Relaxed structures: P-3m1 Co2AlSi2(01-11) on P-3m1 PtSe2(0001)

5 cells of Co2AlSi2(01-11) on 9 of PtSe2(0001), with [5-4-13] along [11-20]; the film is strained by −0.2% and −1.5% in the plane and +0.9% along its normal. The learned potential PET-MAD placed the film on the substrate, for up to three pairs of terminations. DFT then relaxed up to 6 Å on each side of the interface, with the rest of the substrate held and the rest of the film rigid, and the same atoms of each slab alone.

The interface (25 Al, 50 Co, 27 Pt, 54 Se and 50 Si atoms), relaxed in r2SCAN+rVV10:
206
Lattice="11.1908 0 0 -5.5954 9.6915 0 0 0 40.96" pbc="T T F"
Se 1.87 1.076 6.758
Se 5.601 1.076 6.758
Se 9.331 1.076 6.758
Se 0.005 4.306 6.758
Se 3.736 4.306 6.758
Se 7.466 4.306 6.758
Se -1.86 7.537 6.758
Se 1.871 7.537 6.758
Se 5.601 7.537 6.758
Pt -1.86 3.229 8.063
Pt 1.87 3.229 8.063
Pt 5.601 3.229 8.063
Pt -3.725 6.46 8.063
Pt 0.005 6.46 8.063
Pt 3.736 6.46 8.063
Pt -5.59 9.691 8.063
Pt -1.86 9.691 8.063
Pt 1.87 9.691 8.063
Se 0.003 2.152 9.35
Se 3.733 2.152 9.35
Se 7.463 2.152 9.35
Se -1.863 5.383 9.35
Se 1.868 5.383 9.35
Se 5.598 5.383 9.35
Se -3.728 8.614 9.35
Se 0.003 8.614 9.35
Se 3.733 8.614 9.35
Se 1.865 1.077 12.049
Se 5.595 1.077 12.049
Se 9.326 1.077 12.049
Se 0 4.307 12.049
Se 3.73 4.307 12.049
Se 7.461 4.307 12.049
Se -1.865 7.538 12.049
Se 1.865 7.538 12.049
Se 5.595 7.538 12.049
Pt 0 0 13.352
Pt 3.73 0 13.352
Pt 7.461 0 13.352
Pt -1.865 3.231 13.352
Pt 1.865 3.231 13.352
Pt 5.595 3.231 13.352
Pt -3.73 6.461 13.352
Pt 0 6.461 13.352
Pt 3.73 6.461 13.352
Se 0 2.154 14.655
Se 3.73 2.154 14.655
Se 7.461 2.154 14.655
Se -1.865 5.384 14.655
Se 1.865 5.384 14.655
Se 5.595 5.384 14.655
Se -3.73 8.615 14.655
Se 0 8.615 14.655
Se 3.73 8.615 14.655
Se -1.897 7.515 17
Se 9.302 1.032 17.146
Se 7.45 4.256 17.11
Se 1.857 1.038 17.163
Se 5.531 7.449 17.159
Se 5.54 1.085 17.305
Se 0.11 4.301 17.256
Se 1.917 7.436 17.365
Se 3.694 4.279 17.451
Pt 9.329 3.19 18.407
Pt 7.474 6.421 18.356
Pt -1.91 9.628 18.45
Pt 5.569 9.633 18.415
Pt -0.005 6.447 18.467
Pt 1.862 9.672 18.546
Pt 1.834 3.163 18.615
Pt 5.609 3.22 18.629
Pt 3.78 6.395 18.73
Se -1.87 5.365 19.654
Se -3.75 8.525 19.711
Se -0.086 2.049 19.802
Se 7.555 2.156 19.8
Se -0.067 8.565 19.832
Se 3.765 8.635 19.794
Se 5.792 5.388 19.887
Se 3.557 2.093 20.066
Se 2.08 5.186 20.616
Si 2.014 1.512 22.047
Si -2.498 5.463 22.022
Co -0.276 1.617 22.089
Co 6.38 5.455 22.149
Si 4.141 9.318 22.08
Si 5.314 3.469 22.185
Co 3.071 3.604 22.186
Al -3.852 7.724 22.242
Al 5.066 0.031 22.321
Al 8.49 1.93 22.265
Si 0.778 7.496 22.278
Co -1.458 7.505 22.387
Al 0.668 3.703 22.535
Al 4.088 5.736 22.536
Co 1.852 9.439 22.475
Co 1.796 5.714 23.099
Co 6.268 1.84 23.213
Co -1.593 3.787 23.201
Co 5.172 7.694 23.209
Co -2.685 9.604 23.227
Si 0.574 0.083 23.566
Si 3.897 2.027 23.648
Si 7.31 3.972 23.593
Si -0.589 5.86 23.589
Si 2.861 7.857 23.624
Si -0.626 2.144 24.461
Si 2.724 4.112 24.535
Si 6.102 6.03 24.483
Si 7.187 0.239 24.646
Si -1.759 7.984 24.591
Co 4.875 0.387 24.949
Co 8.236 2.306 24.892
Co 0.406 4.266 24.903
Co 3.742 6.199 24.919
Co -4.076 8.127 24.901
Al 2.568 0.483 25.447
Al 5.93 2.445 25.433
Al -1.896 4.34 25.442
Al 1.453 6.307 25.399
Al 4.831 8.23 25.446
Co 0.255 0.627 25.882
Co 3.613 2.562 25.904
Co 6.98 4.501 25.896
Co -0.844 6.416 25.896
Co 2.513 8.35 25.916
Si 9.122 0.803 26.291
Si 1.272 2.738 26.284
Si 4.642 4.681 26.284
Si -3.197 6.609 26.284
Si 0.159 8.54 26.301
Si 4.561 0.926 27.263
Si 7.918 2.864 27.263
Si 0.084 4.803 27.263
Si 3.442 6.741 27.263
Si -4.392 8.679 27.263
Co 2.22 1.111 27.668
Co 5.578 3.049 27.668
Co -2.256 4.987 27.668
Co 1.101 6.926 27.668
Co 4.459 8.864 27.668
Al -0.082 1.224 28.147
Al 3.275 3.162 28.147
Al 6.632 5.1 28.147
Al -1.202 7.039 28.147
Al 2.156 8.977 28.147
Co 8.807 1.336 28.627
Co 0.973 3.274 28.627
Co 4.33 5.213 28.627
Co -3.503 7.151 28.627
Co -0.146 9.089 28.627
Si 6.465 1.519 29.03
Si -1.369 3.457 29.03
Si 1.988 5.396 29.03
Si 5.346 7.334 29.03
Si -2.488 9.272 29.03
Si 1.906 1.66 30.004
Si 5.264 3.598 30.004
Si -2.57 5.537 30.004
Si 0.787 7.475 30.004
Si 4.144 9.413 30.004
Co -0.434 1.837 30.379
Co 2.923 3.775 30.379
Co 6.281 5.713 30.379
Co -1.553 7.652 30.379
Co 1.804 9.59 30.379
Al 5.088 0.026 30.862
Al 8.446 1.965 30.862
Al 0.612 3.903 30.862
Al 3.969 5.841 30.862
Al -3.864 7.78 30.862
Co 2.794 0.126 31.347
Co 6.151 2.064 31.347
Co -1.682 4.002 31.347
Co 1.675 5.94 31.347
Co 5.032 7.879 31.347
Si 0.457 0.298 31.759
Si 3.814 2.236 31.759
Si 7.171 4.174 31.759
Si -0.662 6.113 31.759
Si 2.695 8.051 31.759
Si 7.083 0.453 32.692
Si -0.751 2.391 32.692
Si 2.606 4.33 32.692
Si 5.963 6.268 32.692
Si -1.87 8.206 32.692
Co 4.752 0.611 33.104
Co 8.109 2.549 33.104
Co 0.276 4.487 33.104
Co 3.633 6.426 33.104
Co -4.2 8.364 33.104
Al 2.51 0.616 33.835
Al 5.867 2.555 33.835
Al -1.967 4.493 33.835
Al 1.391 6.431 33.835
Al 4.748 8.37 33.835
Co 0.144 0.84 33.97
Co 3.502 2.778 33.97
Co 6.859 4.716 33.97
Co -0.975 6.654 33.97
Co 2.383 8.593 33.97
Si 9.067 0.896 34.233
Si 1.234 2.834 34.233
Si 4.591 4.772 34.233
Si -3.243 6.711 34.233
Si 0.115 8.649 34.233

The strained slab of P-3m1 Co2AlSi2(01-11) alone (25 Al, 50 Co and 50 Si atoms), relaxed in r2SCAN+rVV10:
125
Lattice="11.1908 0 0 -5.5954 9.6915 0 0 0 25.6" pbc="T T F"
Si 1.923 1.563 6.766
Si 5.281 3.501 6.766
Si -2.553 5.439 6.766
Si 0.804 7.378 6.766
Si 4.161 9.316 6.766
Co -0.351 1.627 6.999
Al 8.464 1.863 7.013
Co 3.006 3.566 6.999
Al 0.63 3.801 7.013
Co 6.363 5.504 6.999
Al 3.988 5.739 7.013
Co -1.471 7.442 6.999
Al -3.846 7.677 7.013
Co 1.887 9.38 6.999
Al -0.489 9.616 7.013
Co 6.254 1.812 7.814
Co -1.58 3.75 7.814
Co 1.777 5.689 7.814
Co 5.135 7.627 7.814
Co -2.699 9.565 7.814
Si 0.557 0.049 8.253
Si 3.914 1.987 8.253
Si 7.271 3.925 8.253
Si -0.562 5.864 8.253
Si 2.795 7.802 8.253
Si 7.187 0.196 9.211
Si -0.647 2.134 9.211
Si 2.711 4.073 9.211
Si 6.068 6.011 9.211
Si -1.766 7.949 9.211
Co 4.86 0.355 9.563
Co 8.217 2.293 9.563
Co 0.384 4.232 9.563
Co 3.741 6.17 9.563
Co -4.093 8.108 9.563
Al 2.56 0.464 10.067
Al 5.917 2.402 10.067
Al -1.917 4.34 10.067
Al 1.44 6.279 10.067
Al 4.798 8.217 10.067
Co 0.254 0.582 10.559
Co 3.612 2.52 10.559
Co 6.969 4.458 10.559
Co -0.865 6.397 10.559
Co 2.493 8.335 10.559
Si 9.101 0.763 10.934
Si 1.268 2.701 10.934
Si 4.625 4.64 10.934
Si -3.208 6.578 10.934
Si 0.149 8.516 10.934
Si 4.548 0.894 11.914
Si 7.905 2.832 11.914
Si 0.072 4.771 11.914
Si 3.429 6.709 11.914
Si -4.405 8.647 11.914
Co 2.208 1.079 12.318
Co 5.565 3.017 12.318
Co -2.268 4.955 12.318
Co 1.089 6.894 12.318
Co 4.446 8.832 12.318
Al -0.095 1.192 12.797
Al 3.262 3.13 12.797
Al 6.62 5.068 12.797
Al -1.214 7.006 12.797
Al 2.143 8.945 12.797
Co 8.794 1.304 13.277
Co 0.961 3.242 13.277
Co 4.318 5.18 13.277
Co -3.516 7.119 13.277
Co -0.159 9.057 13.277
Si 6.452 1.487 13.68
Si -1.382 3.425 13.68
Si 1.976 5.364 13.68
Si 5.333 7.302 13.68
Si -2.501 9.24 13.68
Si 1.894 1.628 14.654
Si 5.251 3.566 14.654
Si -2.583 5.504 14.654
Si 0.775 7.443 14.654
Si 4.132 9.381 14.654
Co -0.447 1.804 15.03
Co 2.911 3.743 15.03
Co 6.268 5.681 15.03
Co -1.566 7.619 15.03
Co 1.792 9.558 15.03
Al 8.433 1.932 15.513
Al 0.6 3.871 15.513
Al 3.957 5.809 15.513
Al -3.877 7.747 15.513
Al -0.52 9.686 15.513
Co 2.781 0.093 15.997
Co 6.139 2.032 15.997
Co -1.695 3.97 15.997
Co 1.662 5.908 15.997
Co 5.02 7.846 15.997
Si 0.444 0.265 16.41
Si 3.801 2.204 16.41
Si 7.159 4.142 16.41
Si -0.675 6.08 16.41
Si 2.682 8.019 16.41
Si 7.07 0.421 17.342
Si -0.764 2.359 17.342
Si 2.593 4.297 17.342
Si 5.951 6.236 17.342
Si -1.883 8.174 17.342
Co 4.739 0.579 17.755
Co 8.097 2.517 17.755
Co 0.263 4.455 17.755
Co 3.62 6.394 17.755
Co -4.213 8.332 17.755
Al 2.497 0.584 18.485
Al 5.854 2.522 18.485
Al -1.979 4.461 18.485
Al 1.378 6.399 18.485
Al 4.735 8.337 18.485
Co 0.132 0.807 18.62
Co 3.489 2.746 18.62
Co 6.846 4.684 18.62
Co -0.987 6.622 18.62
Co 2.37 8.561 18.62
Si 9.055 0.864 18.883
Si 1.221 2.802 18.883
Si 4.578 4.74 18.883
Si -3.255 6.679 18.883
Si 0.102 8.617 18.883
